Relaxed point defects in MgSnO3 (R-3)

Each is one defect in a periodic cell, named by the atoms that it adds and removes. Nearby atoms may have rearranged, and its site needn't be the most stable one. Unless it was free, the lattice is the bulk crystal's, which may come from another functional.

One interstitial H atom (HMg16O48Sn16, charge +1), loosely relaxed in r2SCAN+rVV10:
81
Lattice="-5.2544 -9.1008 0 -10.5088 0 0 -5.2544 -3.0336 -9.3655" pbc="T T T"
Mg -15.749 -9.085 -9.072
Mg -10.517 -9.094 -9.055
Mg -7.899 -4.551 -9.054
Mg -13.139 -4.547 -9.053
O -17.62 -9.183 -8.263
O -14.728 -10.628 -8.197
O -9.457 -10.647 -8.172
O -12.37 -9.243 -8.186
O -14.962 -7.398 -8.194
O -9.709 -7.418 -8.199
O -12.091 -6.076 -8.196
O -6.815 -6.043 -8.18
O -9.744 -4.695 -8.198
O -12.331 -2.863 -8.202
O -7.122 -2.866 -8.202
O -14.952 -4.637 -8.115
Sn -13.14 -7.573 -7.313
Sn -7.885 -7.537 -7.321
Sn -10.5 -3.04 -7.311
Sn -5.319 -3.005 -7.33
Sn -18.317 -10.533 -6.869
Sn -13.165 -10.599 -6.754
Sn -10.521 -6.065 -6.763
Sn -15.753 -6.057 -6.74
O -16.56 -10.758 -5.899
O -11.317 -10.796 -5.877
O -8.646 -8.961 -5.909
O -13.92 -8.942 -5.872
O -16.82 -7.558 -5.883
O -11.566 -7.563 -5.88
O -13.935 -6.213 -5.865
O -8.698 -6.223 -5.878
O -11.29 -4.402 -5.879
O -6.009 -4.378 -5.859
O -8.936 -3.014 -5.875
O -14.087 -2.88 -5.724
Mg -10.514 -9.094 -5.052
Mg -15.77 -9.093 -5.007
Mg -13.094 -4.598 -4.96
Mg -7.92 -4.563 -5.011
H -3.716 -2.248 -4.943
Mg -13.141 -7.601 -4.372
Mg -7.881 -7.591 -4.376
Mg -10.508 -3.035 -4.369
Mg -5.421 -3.134 -4.279
O -4.388 -1.449 -3.623
O -12.076 -9.158 -3.534
O -6.84 -9.126 -3.507
O -9.742 -7.76 -3.529
O -14.996 -7.728 -3.506
O -12.348 -5.93 -3.497
O -7.086 -5.904 -3.514
O -9.48 -4.588 -3.511
O -4.216 -4.57 -3.508
O -12.352 -3.193 -3.494
O -7.198 -3.19 -3.504
O -9.723 -1.355 -3.507
Sn -10.518 -6.087 -2.637
Sn -5.269 -6.074 -2.621
Sn -7.91 -1.516 -2.617
Sn -2.604 -1.533 -2.601
Sn -15.77 -9.094 -2.075
Sn -10.515 -9.117 -2.109
Sn -13.142 -4.561 -2.059
Sn -7.91 -4.56 -2.061
O -13.944 -9.262 -1.191
O -8.704 -9.278 -1.221
O -11.282 -7.461 -1.215
O -6.036 -7.444 -1.18
O -14.204 -6.055 -1.19
O -8.945 -6.068 -1.196
O -11.312 -4.718 -1.195
O -6.074 -4.707 -1.201
O -8.667 -2.887 -1.173
O -3.4 -2.897 -1.184
O -11.552 -1.488 -1.168
O -6.293 -1.519 -1.231
Mg -13.132 -7.585 -0.392
Mg -7.897 -7.59 -0.337
Mg -10.519 -3.04 -0.33
Mg -5.262 -3.04 -0.333

One interstitial H atom (HMg16O48Sn16, charge -1), loosely relaxed in r2SCAN+rVV10:
81
Lattice="-5.2544 -9.1008 0 -10.5088 0 0 -5.2544 -3.0336 -9.3655" pbc="T T T"
Mg -7.881 -4.552 -9.149
Mg -15.769 -9.115 -9.025
Mg -10.493 -9.102 -9.025
Mg -13.142 -4.54 -9.025
O -14.68 -10.651 -8.228
O -12.354 -9.24 -8.186
O -14.957 -7.436 -8.186
O -9.708 -7.391 -8.228
O -12.094 -6.082 -8.185
O -6.842 -6.092 -8.223
O -15.018 -4.716 -8.229
O -9.735 -4.682 -8.224
O -7.066 -2.883 -8.223
O -9.44 -10.614 -8.119
O -17.606 -9.273 -8.119
O -12.36 -2.871 -8.12
Sn -13.135 -7.586 -7.3
Sn -7.889 -7.586 -7.33
Sn -10.504 -3.028 -7.329
Sn -5.248 -3.042 -7.33
Sn -13.131 -10.629 -6.771
Sn -15.773 -6.068 -6.772
Sn -10.501 -6.061 -6.771
Sn -18.39 -10.62 -6.54
O -16.415 -10.756 -5.922
O -11.317 -10.788 -5.876
O -13.891 -8.965 -5.87
O -8.749 -8.84 -5.922
O -16.816 -7.56 -5.878
O -11.561 -7.55 -5.871
O -13.952 -6.24 -5.87
O -8.678 -6.189 -5.894
O -11.27 -4.41 -5.876
O -6.062 -4.424 -5.894
O -14.24 -3.162 -5.923
O -8.899 -3.043 -5.894
Mg -15.742 -9.075 -4.99
Mg -10.541 -9.1 -4.991
Mg -13.121 -4.584 -4.99
Mg -7.88 -4.552 -5.016
H -18.389 -10.619 -4.695
Mg -13.134 -7.586 -4.36
Mg -7.896 -7.556 -4.386
Mg -5.272 -3.064 -4.387
Mg -10.475 -3.037 -4.386
O -12.114 -9.097 -3.481
O -6.778 -8.983 -3.453
O -14.955 -7.715 -3.482
O -9.746 -7.726 -3.498
O -12.337 -5.947 -3.482
O -7.064 -5.899 -3.504
O -9.455 -4.586 -3.503
O -4.201 -4.579 -3.497
O -12.27 -3.293 -3.454
O -7.123 -3.173 -3.505
O -9.697 -1.351 -3.498
O -4.595 -1.381 -3.455
Sn -2.628 -1.518 -2.829
Sn -10.515 -6.076 -2.603
Sn -5.244 -6.071 -2.603
Sn -7.883 -1.509 -2.603
Sn -7.881 -4.553 -2.075
Sn -15.766 -9.097 -2.047
Sn -10.51 -9.11 -2.048
Sn -13.128 -4.552 -2.046
O -8.655 -9.266 -1.254
O -3.41 -2.866 -1.254
O -11.575 -1.524 -1.255
O -13.949 -9.256 -1.152
O -11.28 -7.456 -1.151
O -8.922 -6.055 -1.189
O -14.173 -6.046 -1.152
O -6.059 -4.703 -1.188
O -8.66 -2.898 -1.189
O -5.998 -7.424 -1.147
O -11.309 -4.745 -1.148
O -6.333 -1.487 -1.148
Mg -7.874 -7.598 -0.348
Mg -10.521 -3.036 -0.349
Mg -5.246 -3.023 -0.349
Mg -13.135 -7.586 -0.222

One interstitial H atom (HMg38O114Sn38, atomic moments summing to 0.7 μB), relaxed in r2SCAN+rVV10:
191
Lattice="7.8816 10.6177 4.6828 13.1359 -1.5168 -4.6828 -5.2544 12.1345 -4.6828" pbc="T T T"
O 8.653 8.96 -8.182
O 6.059 10.776 -8.183
O 8.932 12.118 -8.183
Sn 7.882 10.619 -7.298
Sn 5.256 12.135 -6.751
Sn 10.509 12.135 -6.75
Sn 7.881 7.582 -6.75
O 9.736 4.692 -5.866
O 6.831 6.084 -5.866
O 12.086 6.086 -5.868
O 4.455 7.426 -5.861
O 9.703 7.426 -5.866
O 1.859 9.247 -5.856
O 7.11 9.241 -5.866
O 12.363 9.243 -5.866
O 4.206 10.637 -5.865
O 9.459 10.637 -5.865
O 1.822 11.976 -5.865
O 7.078 11.972 -5.864
O 12.331 11.976 -5.866
O 4.474 13.791 -5.869
O 9.739 13.798 -5.869
O 6.826 15.149 -5.9
O 12.092 15.179 -5.87
O 9.739 16.539 -5.9
Mg 7.881 4.551 -5.005
Mg 13.137 4.551 -5.01
Mg 0.002 9.102 -5.004
Mg 5.256 9.104 -5.004
Mg 10.508 9.103 -5.006
Mg 7.887 13.643 -4.999
Mg 13.139 13.649 -5.004
Mg 2.624 13.65 -5.004
Mg 10.515 18.211 -4.999
H 7.882 16.684 -4.684
Mg 13.134 1.516 -4.362
Mg 5.255 6.067 -4.36
Mg 10.508 6.069 -4.362
Mg -2.628 10.618 -4.36
Mg 2.628 10.62 -4.359
Mg 7.88 10.614 -4.361
Mg 13.134 10.62 -4.362
Mg 5.248 15.159 -4.367
Mg 10.519 15.167 -4.368
Mg 13.139 19.719 -4.362
O 8.93 -0.019 -3.501
O 11.277 1.37 -3.51
O 8.681 3.192 -3.504
O 13.945 3.193 -3.51
O 6.305 4.534 -3.5
O 11.556 4.528 -3.509
O 3.401 5.926 -3.5
O 8.655 5.925 -3.5
O 13.906 5.93 -3.51
O 0.804 7.744 -3.499
O 6.059 7.744 -3.5
O 11.311 7.75 -3.51
O -1.577 9.084 -3.501
O 3.678 9.084 -3.5
O 8.93 9.083 -3.5
O 14.187 9.088 -3.504
O 0.772 10.478 -3.499
O 6.027 10.477 -3.499
O 11.28 10.479 -3.5
O -1.824 12.293 -3.501
O 3.433 12.294 -3.5
O 8.683 12.286 -3.497
O 13.941 12.293 -3.5
O 1.049 13.633 -3.5
O 6.31 13.635 -3.498
O 11.562 13.632 -3.501
O -1.852 15.024 -3.504
O 3.397 15.025 -3.501
O 8.683 15.003 -3.466
O 13.907 15.028 -3.5
O 6.024 16.831 -3.467
O 11.31 16.848 -3.499
O 16.566 16.844 -3.501
O 8.937 18.22 -3.466
O 14.185 18.184 -3.5
O 11.289 19.579 -3.497
Sn 5.255 3.035 -2.616
Sn 10.504 3.028 -2.628
Sn 15.77 3.035 -2.629
Sn -2.629 7.586 -2.616
Sn 2.627 7.585 -2.616
Sn 7.881 7.584 -2.615
Sn 13.133 7.59 -2.628
Sn -0.002 12.136 -2.616
Sn 5.254 12.136 -2.616
Sn 10.508 12.137 -2.614
Sn 15.763 12.133 -2.616
Sn 2.629 16.685 -2.615
Sn 7.881 16.685 -2.598
Sn 13.134 16.686 -2.616
Sn 10.507 21.234 -2.615
Sn 5.254 -0.001 -2.067
Sn 2.629 4.549 -2.067
Sn 7.883 4.549 -2.067
Sn 13.137 4.551 -2.085
Sn 0.001 9.102 -2.067
Sn 5.255 9.102 -2.067
Sn 10.51 9.098 -2.068
Sn 15.763 9.099 -2.067
Sn 7.885 13.644 -2.055
Sn 18.39 13.65 -2.067
Sn 2.628 13.651 -2.067
Sn 13.137 13.651 -2.067
Sn -0.001 18.202 -2.068
Sn 5.247 18.201 -2.055
Sn 10.514 18.207 -2.055
O 4.483 1.658 -1.183
O 1.578 3.05 -1.182
O 6.832 3.051 -1.183
O -0.805 4.391 -1.184
O 4.451 4.391 -1.182
O 9.708 4.387 -1.185
O 1.856 6.209 -1.185
O 7.111 6.207 -1.183
O 12.335 6.232 -1.217
O 17.621 6.21 -1.182
O 4.206 7.602 -1.185
O 9.456 7.604 -1.182
O 14.708 7.601 -1.185
O 1.824 8.942 -1.182
O 7.076 8.942 -1.183
O 12.335 8.949 -1.186
O 17.585 8.941 -1.182
O 4.482 10.76 -1.183
O 9.738 10.757 -1.183
O 14.991 10.758 -1.183
O 6.83 12.148 -1.179
O 1.577 12.152 -1.183
O 12.087 12.153 -1.182
O 17.34 12.151 -1.183
O 4.451 13.492 -1.182
O 9.707 13.486 -1.173
O 14.959 13.492 -1.182
O 1.855 15.309 -1.183
O 7.111 15.305 -1.174
O 12.363 15.31 -1.183
O 4.197 16.703 -1.173
O 9.462 16.707 -1.174
O 1.821 18.042 -1.182
O 7.072 18.043 -1.174
O 4.479 19.863 -1.179
O 6.831 21.252 -1.183
Mg 2.628 1.516 -0.322
Mg 5.258 6.068 -0.324
Mg 10.499 6.068 -0.316
Mg 2.628 10.619 -0.323
Mg 7.883 10.616 -0.321
Mg 13.138 10.621 -0.321
Mg 18.39 10.616 -0.324
Mg 5.253 15.169 -0.321
Mg 10.509 15.167 -0.321
Mg 2.625 19.719 -0.321
Mg 5.257 3.033 0.321
Mg 2.629 7.583 0.32
Mg 7.878 7.587 0.321
Mg 13.131 7.593 0.316
Mg 5.253 12.134 0.322
Mg 10.51 12.132 0.324
Mg 15.761 12.132 0.321
Mg 2.624 16.684 0.324
Mg 7.881 16.685 0.326
O 6.061 4.71 1.182
O 3.684 6.049 1.173
O 8.926 6.056 1.186
O 6.027 7.444 1.183
O 11.279 7.438 1.185
O 3.431 9.26 1.182
O 8.686 9.26 1.183
O 13.94 9.263 1.181
O 6.304 10.6 1.183
O 11.559 10.598 1.183
O 3.4 11.992 1.183
O 8.654 11.992 1.183
O 13.908 11.994 1.183
O 6.058 13.81 1.182
O 11.314 13.809 1.183
O 3.675 15.15 1.184
O 8.932 15.15 1.184
O 6.026 16.543 1.185
Sn 5.253 9.102 2.067
Sn 10.508 9.101 2.067
Sn 7.881 13.651 2.067
Sn 7.883 10.617 2.616
O 6.833 9.119 3.499
O 9.706 10.459 3.5
O 7.109 12.274 3.498
